Relaxed structures: Sr2MgSb2

Films of Sr2MgSb2 were cut with (010) or (110) faces. Each has the bulk's composition, and bare surfaces. Indices refer to the conventional cell of the ordered crystal (Cmc21). The in-plane lattice was held at the bulk's, and all atoms relaxed.

The (010) surface of Sr2MgSb2 (Cmc21), 8.8 Å film, relaxed in HSE06:
10
Lattice="8.0276 0 0 0 4.7705 0 0 0 20.1678" pbc="T T F"
Sr 5.253 2.385 6.758
Sb 2.088 2.385 7.001
Mg 2.758 0 8.276
Sb 5.752 0 8.893
Sr 0.062 2.385 9.544
Sr 4.075 2.385 10.624
Sb 1.738 0 11.275
Mg 6.772 0 11.892
Sb 6.102 2.385 13.166
Sr 1.239 2.385 13.41

The (010) surface of Sr2MgSb2 (Cmc21), 8.8 Å film, relaxed in PBEsol:
10
Lattice="7.8637 0 0 0 4.7472 0 0 0 20.1678" pbc="T T F"
Sr 5.178 2.374 6.781
Sb 2.017 2.374 7
Mg 2.686 0 8.286
Sb 5.644 0 8.905
Sr 0.062 2.374 9.565
Sr 3.994 2.374 10.603
Sb 1.712 0 11.263
Mg 6.618 0 11.881
Sb 5.949 2.374 13.168
Sr 1.247 2.374 13.387

The (010) surface of Sr2MgSb2 (Cmc21), 8.8 Å film, relaxed in r2SCAN:
10
Lattice="8.0337 0 0 0 4.7747 0 0 0 20.1678" pbc="T T F"
Sr 5.267 2.387 6.752
Sb 2.091 2.387 7.002
Mg 2.758 0 8.267
Sb 5.751 0 8.896
Sr 0.057 2.387 9.542
Sr 4.074 2.387 10.625
Sb 1.734 0 11.272
Mg 6.775 0 11.901
Sb 6.108 2.387 13.166
Sr 1.25 2.387 13.416

The (110) surface of Sr2MgSb2 (Cmc21), 9.2 Å film, relaxed in HSE06:
20
Lattice="8.0276 0 0 0 9.2389 0 0 0 21.9087" pbc="T T F"
Sr 4.195 8.775 6.654
Sb 6.041 6.305 7.043
Sr 1.106 5.881 7.686
Sb 5.662 1.801 8.337
Mg 2.902 2.196 8.517
Mg 6.803 8.375 8.804
Sb 1.692 8.868 8.811
Sr 5.342 4.798 9.866
Sb 2.106 4.193 10.246
Sr 8.018 1.821 10.71
Sr 4.005 0.661 11.198
Sb 6.12 7.528 11.662
Sr 1.328 6.923 12.043
Sb 5.706 2.853 13.097
Mg 2.789 3.346 13.104
Mg 6.916 0.286 13.391
Sb 1.648 0.682 13.571
Sr 5.119 5.84 14.222
Sb 2.027 5.416 14.865
Sr 0.181 2.946 15.254

The (110) surface of Sr2MgSb2 (Cmc21), 9.2 Å film, relaxed in PBEsol:
20
Lattice="7.8637 0 0 0 9.1584 0 0 0 21.9087" pbc="T T F"
Sr 4.104 8.705 6.663
Sb 5.872 6.2 7.076
Sr 1.112 5.808 7.686
Sb 5.587 1.79 8.328
Mg 2.822 2.193 8.484
Mg 6.642 8.262 8.837
Sb 1.678 8.754 8.848
Sr 5.265 4.73 9.91
Sb 2.033 4.155 10.257
Sr 7.855 1.753 10.734
Sr 3.923 0.707 11.175
Sb 5.965 7.464 11.652
Sr 1.333 6.889 11.998
Sb 5.61 2.865 13.061
Mg 2.711 3.358 13.072
Mg 6.753 0.268 13.424
Sb 1.655 0.671 13.581
Sr 5.044 5.812 14.223
Sb 1.94 5.419 14.833
Sr 0.173 2.914 15.245

The (110) surface of Sr2MgSb2 (Cmc21), 9.2 Å film, relaxed in r2SCAN:
20
Lattice="8.0337 0 0 0 9.2555 0 0 0 21.9087" pbc="T T F"
Sr 4.196 8.794 6.642
Sb 6.044 6.32 7.052
Sr 1.117 5.891 7.674
Sb 5.661 1.797 8.346
Mg 2.901 2.2 8.514
Mg 6.81 8.388 8.812
Sb 1.693 8.884 8.809
Sr 5.35 4.802 9.87
Sb 2.106 4.202 10.243
Sr 8.022 1.828 10.709
Sr 4.005 0.659 11.2
Sb 6.122 7.541 11.666
Sr 1.333 6.94 12.038
Sb 5.71 2.858 13.1
Mg 2.793 3.354 13.097
Mg 6.918 0.287 13.395
Sb 1.644 0.69 13.563
Sr 5.134 5.851 14.235
Sb 2.027 5.422 14.857
Sr 0.179 2.948 15.266
